Relaxed surfaces of AgCdInSe3 (Cm)

Miller indices refer to the conventional cell with roughly a = 14.5 Å, b = 4.4 Å, c = 6.2 Å, beta = 115.3°. A slab's termination, or an adsorbate's site, needn't be the most stable one. Unless it was free, the lattice is the bulk crystal's, which may come from another functional.

A (010) slab (5 Ag, 5 Cd, 5 In and 15 Se atoms), relaxed in r2SCAN+rVV10:
30
Lattice="6.0774 0 0 -0.0218 12.7275 0 0 0 22.8455" pbc="T T F"
Se 4.61 6.316 6.668
Se 4.434 10.49 6.927
Se 4.362 2.11 7.058
Cd 5.71 4.192 7.694
In 5.597 8.396 7.675
Ag 5.555 12.661 7.775
Ag 3.452 6.375 9.007
In 3.003 2.094 9.225
Cd 3.1 10.694 9.172
Se 1.533 0.004 9.342
Se 1.659 4.348 9.293
Se 1.543 8.4 9.289
Ag 5.991 0.005 11.423
Se 4.505 2.19 11.423
Cd 0.092 4.302 11.423
Se 4.535 6.392 11.423
In 0.016 8.439 11.423
Se 4.536 10.509 11.423
Se 1.533 0.004 13.503
In 3.003 2.094 13.62
Se 1.659 4.348 13.553
Se 1.543 8.4 13.556
Cd 3.1 10.694 13.674
Ag 3.452 6.375 13.838
Ag 5.555 12.661 15.07
Cd 5.71 4.192 15.152
In 5.597 8.396 15.17
Se 4.362 2.11 15.788
Se 4.434 10.49 15.918
Se 4.61 6.316 16.178

A (112) slab (5 Ag, 5 Cd, 5 In and 15 Se atoms), relaxed in r2SCAN+rVV10 with the first 6 atoms held:
30
Lattice="7.3658 0 0 0.0954 10.4044 0 0 0 23.0174" pbc="T T F"
Se 2.407 0.772 11.544
Se 4.921 4.275 11.502
In 4.922 6.893 11.462
Se 7.355 7.697 11.547
Ag 2.445 3.371 11.555
Cd 7.429 10.312 11.553
Se 2.429 0.763 6.781
Se 0.148 7.78 7.041
Se 5.057 4.131 7.078
Cd 2.783 3.118 7.746
Ag 5.349 6.601 7.819
In 0.439 10.167 7.773
Ag 3.293 0.059 9.159
In 6.137 3.472 9.286
Cd 1.229 6.931 9.283
Se 5.992 0.819 9.389
Se 1.214 4.284 9.42
Se 3.701 7.805 9.401
Se 1.165 4.514 13.591
Se 3.611 7.617 13.646
In 3.712 10.237 13.628
Se 6.047 0.75 13.672
Cd 6.192 3.375 13.762
Ag 0.806 7.217 14.036
In 2.717 3.166 15.025
Ag 0.299 9.824 15.31
Cd 5.394 6.745 15.4
Se 2.471 0.736 15.771
Se 4.875 4.18 15.902
Se 0.122 7.595 16.481

A (010) slab (8 Ag, 8 Cd, 8 In and 24 Se atoms), relaxed in r2SCAN+rVV10 with the first 12 atoms held:
48
Lattice="6.0774 0 0 -0.0218 12.7275 0 0 0 29.1796" pbc="T T F"
In 2.907 2.067 13.534
Se 1.494 4.206 13.534
Ag 2.993 6.366 13.534
Se 1.406 8.471 13.534
Cd 2.977 10.616 13.534
Se 1.459 12.712 13.534
Ag 6.043 0.002 15.645
Se 4.455 2.107 15.645
Cd 6.027 4.252 15.645
Se 4.508 6.348 15.645
In 5.935 8.431 15.645
Se 4.522 10.57 15.645
Se 4.581 6.288 6.577
Se 4.353 10.436 6.894
Se 4.294 2.107 7.046
Cd 5.649 4.189 7.685
In 5.53 8.353 7.661
Ag 5.433 12.624 7.731
Ag 3.379 6.354 8.886
Cd 2.98 10.628 9.113
In 2.908 2.066 9.191
Se 1.583 4.326 9.31
Se 1.442 8.351 9.316
Se 1.424 12.698 9.27
Se 4.421 6.354 11.302
Se 4.462 10.543 11.345
Se 4.437 2.112 11.394
Cd 6.024 4.27 11.408
In 5.925 8.421 11.436
Ag 5.992 12.703 11.405
In 2.898 2.057 17.744
Se 1.434 4.18 17.835
Ag 2.964 6.339 17.775
Se 1.388 8.475 17.786
Cd 2.974 10.634 17.772
Se 1.371 12.718 17.877
Se 4.492 1.987 19.863
Se 4.474 6.334 19.909
Se 4.611 10.69 19.87
In 5.935 8.429 19.988
Cd 6.03 4.264 20.066
Ag 0.329 12.718 20.294
Ag 2.406 6.26 21.448
In 2.502 1.989 21.518
Cd 2.6 10.553 21.494
Se 1.244 8.47 22.134
Se 1.325 4.072 22.286
Se 1.531 12.652 22.603

A (010) slab (4 Ag, 4 Cd, 4 In and 12 Se atoms), relaxed in r2SCAN+rVV10 with the first 12 atoms held:
24
Lattice="6.1254 0 0 -0.0247 12.824 0 0 0 20.7937" pbc="T T F"
In 2.927 2.084 9.331
Se 1.504 4.244 9.331
Ag 3.022 6.411 9.331
Se 1.419 8.529 9.331
Cd 2.998 10.699 9.331
Se 1.46 12.808 9.331
Ag 6.097 -0.001 11.462
Se 4.494 2.117 11.462
Cd 6.073 4.287 11.462
Se 4.535 6.396 11.462
In 5.978 8.496 11.462
Se 4.554 10.655 11.462
Se 4.376 6.393 6.956
Se 4.332 10.601 7.05
Se 4.271 2.118 7.15
In 5.495 8.491 7.737
Cd 5.546 4.247 7.778
Ag 5.463 12.779 7.865
Ag 2.412 6.367 12.929
Cd 2.471 10.659 13.016
In 2.445 2.079 13.056
Se 1.196 8.53 13.644
Se 1.282 4.189 13.744
Se 1.301 12.805 13.838

A (010) slab with O added as an adsorbate (4 Ag, 4 Cd, 4 In, 1 O and 12 Se atoms), relaxed in r2SCAN+rVV10 with the first 12 atoms held:
25
Lattice="6.1254 0 0 -0.0247 12.824 0 0 0 20.7937" pbc="T T F"
Se 4.376 6.393 5.706
Se 4.332 10.601 5.8
Se 4.271 2.118 5.9
Cd 5.546 4.247 6.528
In 5.495 8.491 6.487
Ag 5.463 12.779 6.615
In 2.927 2.084 8.081
Se 1.504 4.244 8.081
Ag 3.022 6.411 8.081
Se 1.419 8.529 8.081
Cd 2.998 10.699 8.081
Se 1.46 12.808 8.081
O 4.314 2.585 9.63
Cd 6.001 4.037 10.163
Se 4.486 6.162 10.203
Se 4.628 10.408 10.204
In 6.043 8.192 10.329
Ag 0.523 12.295 10.443
Se 4.405 1.126 10.744
Ag 2.374 5.782 11.688
Cd 2.649 10.194 11.864
In 2.2 1.446 12.027
Se 1.096 3.667 12.44
Se 1.325 8.062 12.442
Se 1.256 12.109 12.96

A (010) slab with O added as an adsorbate (4 Ag, 4 Cd, 4 In, 1 O and 12 Se atoms), relaxed in r2SCAN+rVV10 with the first 12 atoms held:
25
Lattice="6.1254 0 0 -0.0247 12.824 0 0 0 20.7937" pbc="T T F"
Se 4.376 6.393 5.706
Se 4.332 10.601 5.8
Se 4.271 2.118 5.9
Cd 5.546 4.247 6.528
In 5.495 8.491 6.487
Ag 5.463 12.779 6.615
In 2.927 2.084 8.081
Se 1.504 4.244 8.081
Ag 3.022 6.411 8.081
Se 1.419 8.529 8.081
Cd 2.998 10.699 8.081
Se 1.46 12.808 8.081
O 4.569 9.664 9.611
Se 4.534 6.285 10.214
Se 4.498 2.041 10.257
Cd 0.033 4.25 10.329
In 6.048 8.341 10.262
Se 4.498 11.368 10.334
Ag 0.612 0.185 10.502
Ag 2.451 6.638 11.713
Cd 2.43 11.004 11.847
In 2.553 2.279 11.932
Se 1.198 8.808 12.404
Se 1.383 4.405 12.569
Se 1.399 0.292 12.977

A (010) slab with O added as an adsorbate (4 Ag, 4 Cd, 4 In, 1 O and 12 Se atoms), relaxed in r2SCAN+rVV10 with the first 12 atoms held:
25
Lattice="6.1254 0 0 -0.0247 12.824 0 0 0 20.7937" pbc="T T F"
Se 4.376 6.393 5.706
Se 4.332 10.601 5.8
Se 4.271 2.118 5.9
Cd 5.546 4.247 6.528
In 5.495 8.491 6.487
Ag 5.463 12.779 6.615
In 2.927 2.084 8.081
Se 1.504 4.244 8.081
Ag 3.022 6.411 8.081
Se 1.419 8.529 8.081
Cd 2.998 10.699 8.081
Se 1.46 12.808 8.081
Se 4.611 1.965 10.124
Se 4.553 6.334 10.179
Se 4.671 10.727 10.214
Cd 0.015 4.249 10.283
In 6.001 8.459 10.325
Ag 0.723 12.737 10.552
Ag 2.46 6.187 11.683
Cd 2.61 10.465 11.784
In 2.817 2.228 11.914
Se 1.279 8.364 12.443
Se 1.272 4.062 12.575
Se 1.461 12.51 12.975
O 3.002 0.671 13.205

A (010) slab with O added as an adsorbate (4 Ag, 4 Cd, 4 In, 1 O and 12 Se atoms), relaxed in r2SCAN+rVV10 with the first 12 atoms held:
25
Lattice="6.1254 0 0 -0.0247 12.824 0 0 0 20.7937" pbc="T T F"
Se 4.376 6.393 5.706
Se 4.332 10.601 5.8
Se 4.271 2.118 5.9
Cd 5.546 4.247 6.528
In 5.495 8.491 6.487
Ag 5.463 12.779 6.615
In 2.927 2.084 8.081
Se 1.504 4.244 8.081
Ag 3.022 6.411 8.081
Se 1.419 8.529 8.081
Cd 2.998 10.699 8.081
Se 1.46 12.808 8.081
Se 4.737 10.794 10.114
Se 4.496 2.068 10.244
Se 4.546 6.471 10.174
Cd 6.063 4.339 10.276
In 6.061 8.546 10.302
Ag 0.587 0.06 10.535
Ag 2.473 6.443 11.68
In 2.426 2.262 11.789
Cd 2.93 10.297 11.871
Se 1.245 4.343 12.541
Se 1.209 8.561 12.509
Se 1.473 0.187 12.984
O 2.895 12.033 13.103

A (010) slab with S added as an adsorbate (4 Ag, 4 Cd, 4 In, 1 S and 12 Se atoms), relaxed in r2SCAN+rVV10 with the first 12 atoms held:
25
Lattice="6.1254 0 0 -0.0247 12.824 0 0 0 20.7937" pbc="T T F"
Se 4.376 6.393 5.706
Se 4.332 10.601 5.8
Se 4.271 2.118 5.9
Cd 5.546 4.247 6.528
In 5.495 8.491 6.487
Ag 5.463 12.779 6.615
In 2.927 2.084 8.081
Se 1.504 4.244 8.081
Ag 3.022 6.411 8.081
Se 1.419 8.529 8.081
Cd 2.998 10.699 8.081
Se 1.46 12.808 8.081
Se 4.686 10.757 10.135
Se 4.456 2.033 10.218
Se 4.602 6.428 10.195
Cd 0.008 4.286 10.345
In 6.084 8.537 10.343
Ag 0.479 0.049 10.396
Ag 2.516 6.332 11.748
In 2.482 1.958 11.923
Cd 2.884 10.64 12.007
Se 1.389 8.601 12.465
Se 1.381 4.149 12.574
Se 0.619 0.128 12.9
S 2.839 12.758 13.454

A (010) slab with S added as an adsorbate (4 Ag, 4 Cd, 4 In, 1 S and 12 Se atoms), relaxed in r2SCAN+rVV10 with the first 12 atoms held:
25
Lattice="6.1254 0 0 -0.0247 12.824 0 0 0 20.7937" pbc="T T F"
Se 4.376 6.393 5.706
Se 4.332 10.601 5.8
Se 4.271 2.118 5.9
Cd 5.546 4.247 6.528
In 5.495 8.491 6.487
Ag 5.463 12.779 6.615
In 2.927 2.084 8.081
Se 1.504 4.244 8.081
Ag 3.022 6.411 8.081
Se 1.419 8.529 8.081
Cd 2.998 10.699 8.081
Se 1.46 12.808 8.081
Se 4.694 10.777 10.126
Se 4.449 2.053 10.234
Se 4.598 6.447 10.189
Cd -0.004 4.296 10.338
In 6.078 8.553 10.331
Ag 0.509 0.038 10.41
Ag 2.52 6.429 11.735
In 2.499 2.089 11.965
Cd 2.89 10.657 11.982
Se 1.353 8.661 12.47
Se 1.367 4.265 12.577
S 0.702 0.359 12.791
Se 2.822 12.793 13.571

A (010) slab with S added as an adsorbate (4 Ag, 4 Cd, 4 In, 1 S and 12 Se atoms), relaxed in r2SCAN+rVV10 with the first 12 atoms held:
25
Lattice="6.1254 0 0 -0.0247 12.824 0 0 0 20.7937" pbc="T T F"
Se 4.376 6.393 5.706
Se 4.332 10.601 5.8
Se 4.271 2.118 5.9
Cd 5.546 4.247 6.528
In 5.495 8.491 6.487
Ag 5.463 12.779 6.615
In 2.927 2.084 8.081
Se 1.504 4.244 8.081
Ag 3.022 6.411 8.081
Se 1.419 8.529 8.081
Cd 2.998 10.699 8.081
Se 1.46 12.808 8.081
Se 4.498 2.023 10.197
Cd 6.101 4.312 10.231
Se 4.57 6.426 10.157
Se 4.679 10.704 10.184
In 6.085 8.489 10.341
Ag 0.394 12.75 10.486
Cd 2.684 10.602 11.84
In 2.719 2.029 12.071
Ag 2.804 6.383 12.063
Se 1.356 8.469 12.48
Se 0.565 3.619 12.681
Se 1.568 12.717 12.833
S 2.696 4.199 13.326

A (010) slab with S added as an adsorbate (4 Ag, 4 Cd, 4 In, 1 S and 12 Se atoms), relaxed in r2SCAN+rVV10 with the first 12 atoms held:
25
Lattice="6.1254 0 0 -0.0247 12.824 0 0 0 20.7937" pbc="T T F"
Se 4.376 6.393 5.706
Se 4.332 10.601 5.8
Se 4.271 2.118 5.9
Cd 5.546 4.247 6.528
In 5.495 8.491 6.487
Ag 5.463 12.779 6.615
In 2.927 2.084 8.081
Se 1.504 4.244 8.081
Ag 3.022 6.411 8.081
Se 1.419 8.529 8.081
Cd 2.998 10.699 8.081
Se 1.46 12.808 8.081
Se 4.61 6.349 10.121
Se 4.681 10.757 10.104
Se 4.559 2.014 10.204
Cd 0.058 4.267 10.338
In 6.022 8.498 10.307
Ag 0.424 12.781 10.482
In 2.573 1.989 11.85
Ag 2.862 6.165 12.025
Cd 3.052 10.654 12.118
Se 1.414 4.119 12.577
Se 0.504 8.85 12.793
Se 1.585 12.686 12.819
S 2.678 8.418 13.171

A (010) slab (4 Ag, 4 Cd, 4 In and 12 Se atoms), relaxed in r2SCAN+rVV10 with the first 12 atoms held:
24
Lattice="6.1254 0 0 -0.0247 12.824 0 0 0 20.7937" pbc="T T F"
Se 4.376 6.393 5.706
Se 4.332 10.601 5.8
Se 4.271 2.118 5.9
Cd 5.546 4.247 6.528
In 5.495 8.491 6.487
Ag 5.463 12.779 6.615
In 2.927 2.084 8.081
Se 1.504 4.244 8.081
Ag 3.022 6.411 8.081
Se 1.419 8.529 8.081
Cd 2.998 10.699 8.081
Se 1.46 12.808 8.081
Se 4.536 2.045 10.205
Se 4.58 6.395 10.179
Se 4.663 10.731 10.175
Cd 0.025 4.305 10.324
In 6.048 8.498 10.338
Ag 0.329 12.817 10.448
Ag 2.499 6.327 11.711
In 2.537 2.041 11.834
Cd 2.632 10.671 11.785
Se 1.343 8.538 12.449
Se 1.375 4.152 12.561
Se 1.492 12.775 12.799
